Relaxed structures: AlGaS2Se

Biaxial strain was applied to AlGaS2Se in the (010) plane. Positive strain is tensile. Indices refer to the conventional cell of the ordered crystal (Cmc21). The atoms and the rest of the lattice relaxed, so that the only stress is the imposed one.

AlGaS2Se (Cmc21), relaxed in HSE06+D3 (VASP):
{"group": "Cmc2_1", "cell": {"a": 3.663, "b": 19.25, "c": 5.92}, "sites": [["Al", "4a", 0, 0.1751, 0.0072], ["Ga", "4a", 0, 0.377, 0.9528], ["S", "4a", 0, 0.2736, 0.7484], ["S", "4a", 0, 0.3799, 0.3274], ["Se", "4a", 0, 0.0675, 0.2743]]}

AlGaS2Se (Cmc21), -1.6% biaxial strain in the (010) plane, relaxed in HSE06+D3 (VASP):
{"group": "Cmc2_1", "cell": {"a": 3.604, "b": 19.536, "c": 5.825}, "sites": [["Al", "4a", 0, 0.1759, 0.0089], ["Ga", "4a", 0, 0.377, 0.9508], ["S", "4a", 0, 0.274, 0.7501], ["S", "4a", 0, 0.3791, 0.3285], ["Se", "4a", 0, 0.0669, 0.2719]]}

AlGaS2Se (Cmc21), -1.6% biaxial strain in the (010) plane, relaxed in rev-vdW-DF2 (VASP):
{"group": "Cmc2_1", "cell": {"a": 3.631, "b": 19.092, "c": 5.873}, "sites": [["Al", "4a", 0, 0.1738, 0.4922], ["Ga", "4a", 0, 0.3795, 0.548], ["S", "4a", 0, 0.2737, 0.7519], ["S", "4a", 0, 0.3842, 0.17], ["Se", "4a", 0, 0.0618, 0.2278]]}

AlGaS2Se (Cmc21), -1.6% biaxial strain in the (010) plane, relaxed in r2SCAN+D3(BJ) (VASP):
{"group": "Cmc2_1", "cell": {"a": 3.602, "b": 19.108, "c": 5.832}, "sites": [["Al", "4a", 0, 0.1744, 0.4918], ["Ga", "4a", 0, 0.3795, 0.549], ["S", "4a", 0, 0.2743, 0.75], ["S", "4a", 0, 0.3822, 0.172], ["Se", "4a", 0, 0.063, 0.227]]}

AlGaS2Se (Cmc21), -0.8% biaxial strain in the (010) plane, relaxed in HSE06+D3 (VASP):
{"group": "Cmc2_1", "cell": {"a": 3.633, "b": 19.363, "c": 5.872}, "sites": [["Al", "4a", 0, 0.1754, 0.0081], ["Ga", "4a", 0, 0.3771, 0.9518], ["S", "4a", 0, 0.2738, 0.7492], ["S", "4a", 0, 0.3797, 0.3279], ["Se", "4a", 0, 0.067, 0.2731]]}

AlGaS2Se (Cmc21), -0.8% biaxial strain in the (010) plane, relaxed in rev-vdW-DF2 (VASP):
{"group": "Cmc2_1", "cell": {"a": 3.66, "b": 18.979, "c": 5.921}, "sites": [["Al", "4a", 0, 0.1735, 0.0071], ["Ga", "4a", 0, 0.3795, 0.953], ["S", "4a", 0, 0.2735, 0.7474], ["S", "4a", 0, 0.3844, 0.3295], ["Se", "4a", 0, 0.0622, 0.2731]]}

AlGaS2Se (Cmc21), -0.8% biaxial strain in the (010) plane, relaxed in r2SCAN+D3(BJ) (VASP):
{"group": "Cmc2_1", "cell": {"a": 3.631, "b": 19.01, "c": 5.88}, "sites": [["Al", "4a", 0, 0.174, 0.4926], ["Ga", "4a", 0, 0.379, 0.5481], ["S", "4a", 0, 0.2739, 0.751], ["S", "4a", 0, 0.3824, 0.1726], ["Se", "4a", 0, 0.0636, 0.2256]]}

AlGaS2Se (Cmc21), +0.8% biaxial strain in the (010) plane, relaxed in HSE06+D3 (VASP):
{"group": "Cmc2_1", "cell": {"a": 3.692, "b": 19.133, "c": 5.967}, "sites": [["Al", "4a", 0, 0.1748, 0.0062], ["Ga", "4a", 0, 0.3769, 0.9537], ["S", "4a", 0, 0.2734, 0.7479], ["S", "4a", 0, 0.3802, 0.3269], ["Se", "4a", 0, 0.0678, 0.2755]]}

AlGaS2Se (Cmc21), +0.8% biaxial strain in the (010) plane, relaxed in rev-vdW-DF2 (VASP):
{"group": "Cmc2_1", "cell": {"a": 3.719, "b": 18.765, "c": 6.016}, "sites": [["Al", "4a", 0, 0.1729, 0.0054], ["Ga", "4a", 0, 0.3795, 0.9546], ["S", "4a", 0, 0.2732, 0.7464], ["S", "4a", 0, 0.3847, 0.3284], ["Se", "4a", 0, 0.0629, 0.2753]]}

AlGaS2Se (Cmc21), +0.8% biaxial strain in the (010) plane, relaxed in r2SCAN+D3(BJ) (VASP):
{"group": "Cmc2_1", "cell": {"a": 3.69, "b": 18.795, "c": 5.974}, "sites": [["Al", "4a", 0, 0.1734, 0.4944], ["Ga", "4a", 0, 0.3789, 0.5463], ["S", "4a", 0, 0.2736, 0.7522], ["S", "4a", 0, 0.3828, 0.1736], ["Se", "4a", 0, 0.0644, 0.2234]]}

AlGaS2Se (Cmc21), +1.6% biaxial strain in the (010) plane, relaxed in HSE06+D3 (VASP):
{"group": "Cmc2_1", "cell": {"a": 3.721, "b": 19.013, "c": 6.015}, "sites": [["Al", "4a", 0, 0.1744, 0.0051], ["Ga", "4a", 0, 0.3767, 0.9545], ["S", "4a", 0, 0.2732, 0.7474], ["S", "4a", 0, 0.3805, 0.3263], ["Se", "4a", 0, 0.0682, 0.2768]]}

AlGaS2Se (Cmc21), +1.6% biaxial strain in the (010) plane, relaxed in rev-vdW-DF2 (VASP):
{"group": "Cmc2_1", "cell": {"a": 3.749, "b": 18.662, "c": 6.064}, "sites": [["Al", "4a", 0, 0.1726, 0.0044], ["Ga", "4a", 0, 0.3794, 0.9554], ["S", "4a", 0, 0.2731, 0.7461], ["S", "4a", 0, 0.3849, 0.3278], ["Se", "4a", 0, 0.0632, 0.2764]]}

AlGaS2Se (Cmc21), +1.6% biaxial strain in the (010) plane, relaxed in r2SCAN+D3(BJ) (VASP):
{"group": "Cmc2_1", "cell": {"a": 3.719, "b": 18.682, "c": 6.022}, "sites": [["Al", "4a", 0, 0.1731, 0.4954], ["Ga", "4a", 0, 0.3791, 0.5456], ["S", "4a", 0, 0.2735, 0.7524], ["S", "4a", 0, 0.3831, 0.1742], ["Se", "4a", 0, 0.0646, 0.2224]]}

AlGaS2Se (Cmc21), +1.6% biaxial strain in the (010) plane, other dimensions held, relaxed in HSE06+D3 (VASP):
{"group": "Cmc2_1", "cell": {"a": 3.721, "b": 19.241, "c": 6.015}, "sites": [["Al", "4a", 0, 0.1752, 0.0051], ["Ga", "4a", 0, 0.3756, 0.9543], ["S", "4a", 0, 0.2731, 0.7477], ["S", "4a", 0, 0.3792, 0.3262], ["Se", "4a", 0, 0.0699, 0.2768]]}

AlGaS2Se (Cmc21), +1.6% biaxial strain in the (010) plane, other dimensions held, relaxed in rev-vdW-DF2 (VASP):
{"group": "Cmc2_1", "cell": {"a": 3.749, "b": 18.87, "c": 6.064}, "sites": [["Al", "4a", 0, 0.1733, 0.0044], ["Ga", "4a", 0, 0.3784, 0.9552], ["S", "4a", 0, 0.273, 0.7464], ["S", "4a", 0, 0.3837, 0.3277], ["Se", "4a", 0, 0.0647, 0.2764]]}

AlGaS2Se (Cmc21), +1.6% biaxial strain in the (010) plane, other dimensions held, relaxed in r2SCAN+D3(BJ) (VASP):
{"group": "Cmc2_1", "cell": {"a": 3.719, "b": 18.909, "c": 6.022}, "sites": [["Al", "4a", 0, 0.1738, 0.4955], ["Ga", "4a", 0, 0.3777, 0.5458], ["S", "4a", 0, 0.2733, 0.7523], ["S", "4a", 0, 0.3818, 0.1743], ["Se", "4a", 0, 0.0664, 0.2221]]}
